Relaxed surfaces of La2MgAl2O7 (P-421m)

Miller indices refer to the conventional cell with roughly a = 8.1 Å, c = 5.2 Å. A slab's termination, or an adsorbate's site, needn't be the most stable one. Unless it was free, the lattice is the bulk crystal's, which may come from another functional.

A (201) slab (16 Al, 16 La, 8 Mg and 56 O atoms), relaxed in r2SCAN with the first 40 atoms held:
96
Lattice="8.0033 0 0 0 13.1252 0 0 0 28.6956" pbc="T T F"
Al 6.868 6.726 12.039
La 5.348 9.46 12.223
O 4.002 11.601 12.172
O 0.682 0.999 12.348
La 6.657 2.949 12.263
O 1.399 11.049 12.608
O 5.117 1.075 12.765
O 1.115 3.973 12.759
Mg 4.002 5.805 12.762
Mg 0 12.368 12.762
O 5.401 7.124 12.916
O 4.683 4.049 13.176
La 2.655 2.099 13.261
La 1.346 8.713 13.301
O 0 6.572 13.352
Al 2.867 11.446 13.485
Al 1.135 5.342 13.838
O 2.602 6.292 13.997
O 3.32 9.878 14.13
O 6.888 9.455 14.163
O 2.887 12.84 14.532
O 7.321 12.417 14.566
O 6.604 2.878 14.698
Al 5.137 3.828 14.858
Al 6.868 10.849 15.21
O 4.002 2.598 15.344
La 5.348 0.457 15.395
La 6.657 7.071 15.435
O 0.682 5.121 15.519
O 1.399 2.046 15.779
Mg 0 3.365 15.934
O 5.117 5.197 15.937
O 1.115 8.095 15.931
Mg 4.002 9.928 15.934
O 5.401 11.246 16.088
O 4.683 8.171 16.348
La 2.655 6.221 16.433
O 0 10.694 16.524
La 1.346 12.836 16.472
Al 2.867 2.444 16.657
O 6.879 0.95 8.085
O 7.541 4.182 8.4
O 6.555 7.668 8.494
Al 6.883 2.545 8.728
Al 5.173 8.614 8.748
O 3.884 7.507 8.804
La 5.627 5.431 9.083
La 6.966 12.052 9.12
O 0.652 10.182 9.214
O 5.259 3.103 9.27
O 5.032 10.171 9.392
Mg 0.063 8.356 9.534
Mg 4.045 1.719 9.666
O 1.254 6.835 9.834
O 1.181 12.867 9.824
O 4.653 13.107 9.998
La 2.521 10.989 10.116
La 1.187 4.565 10.174
Al 2.897 7.254 10.24
O 7.808 2.375 10.259
Al 1.079 1.235 10.658
O 2.508 2.278 10.662
O 3.526 5.699 10.816
O 6.882 5.261 11.077
O 7.238 8.298 11.345
O 2.968 8.646 11.346
O 6.6 11.885 11.529
Al 5.123 12.823 11.648
Al 1.121 9.473 17.048
O 2.598 10.41 17.167
O 6.969 0.524 17.35
O 3.236 0.871 17.35
O 2.88 3.909 17.618
O 7.528 3.47 17.88
O 6.509 6.891 18.033
Al 5.081 7.935 18.037
O 3.807 6.795 18.436
Al 6.898 1.916 18.455
La 5.189 4.605 18.522
La 6.523 11.306 18.58
O 0.652 9.188 18.697
O 5.256 2.334 18.862
O 5.182 9.428 18.872
Mg 0.043 7.45 19.029
Mg 4.064 0.814 19.162
O 1.03 12.125 19.303
O 1.257 6.066 19.426
O 4.654 12.113 19.482
La 1.626 3.739 19.613
La 2.964 10.243 19.576
Al 1.171 0.556 19.948
O 7.885 1.662 19.891
Al 2.881 6.625 19.968
O 2.554 1.502 20.201
O 3.539 4.988 20.296
O 2.877 8.22 20.61

A (101) slab (12 Al, 12 La, 6 Mg and 42 O atoms), relaxed in r2SCAN with the first 36 atoms held:
72
Lattice="8.0033 0 0 0 9.545 0 0 0 30.1968" pbc="T T F"
O 0.682 7.463 12.02
O 6.888 2.456 12.181
Al 2.867 4.56 12.204
O 3.32 2.866 12.29
O 5.117 7.396 12.439
La 6.657 9.33 12.588
La 2.655 8.197 13.247
O 1.115 0.586 13.396
O 7.321 5.116 13.545
Al 6.868 3.423 13.632
O 2.887 5.526 13.654
O 4.683 0.519 13.815
Mg 4.002 2.314 14.008
O 5.401 3.506 14.592
La 5.348 5.939 14.714
O 0 2.841 14.819
Al 1.135 1.519 14.869
O 6.604 8.454 14.862
O 2.602 2.363 15.335
Al 5.137 9.297 15.328
O 4.002 7.976 15.377
La 1.346 4.877 15.482
O 1.399 7.311 15.605
Mg 0 8.503 16.189
O 0.682 0.753 16.381
O 6.888 5.29 16.542
Al 2.867 7.394 16.565
O 3.32 5.7 16.651
O 5.117 0.686 16.8
La 6.657 2.62 16.95
La 2.655 1.487 17.608
O 1.115 3.421 17.758
O 7.321 7.951 17.907
Al 6.868 6.257 17.993
O 2.887 8.361 18.016
O 4.683 3.354 18.177
O 6.814 9.26 7.814
La 6.948 7.153 8.28
Al 6.845 0.821 9.132
O 0.922 7.313 9.095
O 7.534 2.421 9.375
O 4.976 7.556 9.538
O 5.192 1.111 9.777
Mg 4.04 9.162 9.756
O 6.574 5.598 10.445
La 5.572 3.317 10.47
Al 1.038 8.284 10.493
O 7.739 9.508 10.458
O 2.485 9.232 10.844
Al 5.111 6.492 10.914
O 4.001 5.16 11.014
La 1.19 2.072 11.183
O 1.277 4.307 11.517
Mg 7.995 5.682 11.791
Mg 3.994 5.135 18.406
O 5.279 6.51 18.68
La 5.191 8.745 19.014
O 0 5.656 19.183
Al 1.109 4.325 19.283
O 6.486 1.584 19.352
O 3.738 1.309 19.739
Al 5.04 2.533 19.704
La 1.571 7.499 19.727
O 2.572 5.219 19.752
O 1.19 0.161 20.42
Mg 0.038 1.655 20.441
O 0.974 3.261 20.659
O 3.533 8.396 20.822
Al 2.843 0.451 21.065
O 4.924 3.503 21.102
La 2.947 3.664 21.917
O 2.813 1.557 22.383

A (211) slab (16 Al, 16 La, 8 Mg and 56 O atoms), relaxed in r2SCAN with the first 39 atoms held:
96
Lattice="9.545 0 0 3.8762 11.8378 0 0 0 27.0621" pbc="T T F"
O 7.759 7.436 11.322
La 6.404 3.586 11.393
O 10.034 8.836 11.681
Al 7.505 0.375 11.815
O 2.684 5.911 11.822
La 4.703 9.99 11.839
Mg 10.066 2.115 11.871
La 9.795 6.037 11.866
Al 6.437 6.632 12.125
Al 2.767 4.212 12.254
O 7.374 10.134 12.284
La 4.147 0.684 12.385
O 1.713 0.739 12.507
O 8.272 1.796 12.503
O 10.618 3.842 12.53
O 7.281 5.297 12.891
O 5.504 7.731 13.106
O 10.538 11.564 13.211
Mg 10.587 9.641 13.345
O 12.381 9.038 13.717
O 5.603 2.517 13.753
O 3.349 4.319 13.894
Al 1.63 0.454 14.237
O 10.444 6.343 14.237
La 3.57 6.799 14.342
O 4.924 10.649 14.271
O 3.324 0.211 14.63
La 7.538 1.366 14.787
Al 4.67 3.589 14.763
Mg 7.231 5.328 14.819
O 9.394 9.125 14.771
La 6.961 9.251 14.815
Al 3.603 9.846 15.074
O 0.663 1.509 15.233
Al 9.478 7.425 15.203
La 1.312 3.898 15.334
O 8.424 3.952 15.456
O 5.437 5.009 15.452
O 7.784 7.055 15.478
O 9.936 4.232 7.93
O 3.263 9.763 7.969
O 5.837 7.952 8.188
Al 10.804 5.585 8.488
O 10.667 11.561 8.606
La 9.099 0.192 8.663
Al 4.635 9.047 8.787
O 7.833 2.126 8.88
O 2.882 5.338 8.919
O 4.171 0.73 8.989
La 7.447 6.786 9.025
O 9.996 6.999 8.999
Mg 7.295 10.835 9.042
La 3.229 2.879 9.086
Al 6.016 1.275 9.15
O 5.433 3.017 9.171
Al 9.08 3.329 9.203
La 10.923 9.351 9.393
O 8.376 9.362 9.545
O 5.437 10.53 9.462
O 0.794 2.231 9.862
O 3.811 8.381 10.23
O 8.467 4.618 10.266
Mg 3.817 6.426 10.295
O 5.659 5.884 10.731
O 12.409 11.157 10.887
O 6.126 1.067 10.95
Al 8.355 9.087 11.279
O 3.709 3.043 11.39
O 4.404 8.483 15.871
O 12.242 10.999 16.007
O 3.663 3.002 16.08
Mg 3.82 1.094 16.365
O 5.604 0.379 16.644
O 10.007 7.511 16.845
O 7.674 1.985 17.114
Al 8.297 3.592 17.168
La 10.372 10.069 17.271
O 7.667 9.534 17.392
O 2.501 0.434 17.631
O 2.447 5.474 17.595
La 9.558 0.504 17.74
O 9.929 3.223 17.733
La 4.904 4.58 17.833
O 7.354 4.795 17.93
Mg 4.32 8.381 17.92
Al 6.332 1.249 18.022
Al 6.486 10.622 17.975
La 7.757 7.008 18.122
Al 11.13 6.983 18.083
O 11.97 8.466 18.293
O 5.52 6.893 18.354
O 4.911 10.183 18.401
O 5.341 2.513 18.63
O 11.209 11.773 18.683
Mg 10.666 4.589 18.765
O 9.941 6.285 19.205

A (111) slab (12 Al, 12 La, 6 Mg and 42 O atoms), relaxed in r2SCAN with the first 26 atoms held:
72
Lattice="9.545 0 0 2.8344 9.1144 0 0 0 28.2028" pbc="T T F"
La 4.182 6.593 12.256
O 9.539 3.509 12.366
O 2.149 0.026 12.724
O 6.853 6.601 12.724
Al 10.86 4.482 12.952
O 7.089 1.706 13.345
La 9.76 1.308 13.592
Mg 3.876 2.854 13.568
La 7.502 4.374 13.592
Mg 10.066 7.411 13.568
O 5.069 4.362 13.725
O 11.86 8.102 13.725
O 2.082 3.36 14.063
O 10.017 5.547 14.063
Al 6.122 0.994 14.609
O 4.429 1.433 14.75
O 4.403 6.756 14.77
La 6.44 8.255 14.832
O 8.873 8.361 14.75
Al 4.985 5.191 15.27
Al 3.082 7.776 15.27
O 8.959 3.082 15.479
O 1.091 0.173 15.563
O 6.679 5.548 15.563
La 10.893 4.506 16.085
O 6.704 1.422 16.195
O 4.107 8.205 8.261
O 2.558 5.588 8.608
Al 3.798 6.761 9.081
Mg 0.594 0.246 9.658
O 10.038 4.019 9.722
La 2.823 3.605 9.83
La 10.388 6.369 9.934
Mg 6.64 5.108 10.006
O 4.838 5.612 10.024
O 8.035 6.34 10.053
O 1.983 1.484 10.236
O 8.684 1.355 10.529
O 2.972 7.565 10.544
Al 8.95 3.092 10.705
O 7.219 3.544 10.901
O 7.19 8.923 10.897
La 6.384 1.225 11.195
Al 3.063 0.834 11.424
Al 7.781 7.388 11.42
O 4.083 2.287 11.712
O 2.294 5.127 11.696
O 9.458 7.861 11.777
O 3.977 4.583 16.535
O 2.202 6.994 16.536
Al 8.013 2.386 16.794
La 4.641 2.43 17.384
La 9.886 8.267 17.381
Mg 1.032 0.835 17.453
O 2.238 2.355 17.456
Mg 7.291 5.296 17.453
O 9.102 5.995 17.455
O 7.31 8.897 17.558
O 8.74 1.245 17.907
O 7.138 3.42 17.906
Al 6.087 7.996 18.338
O 6.012 6.311 18.474
O 4.455 8.427 18.474
O 1.625 4.711 18.587
La 3.561 6.139 18.554
Al 2.223 3.121 19.083
Al 9.829 5.753 19.082
O 3.925 3.492 19.28
O 10.687 7.269 19.278
La 8.494 2.739 19.961
O 1.055 2.364 20.084
O 8.759 4.862 20.082
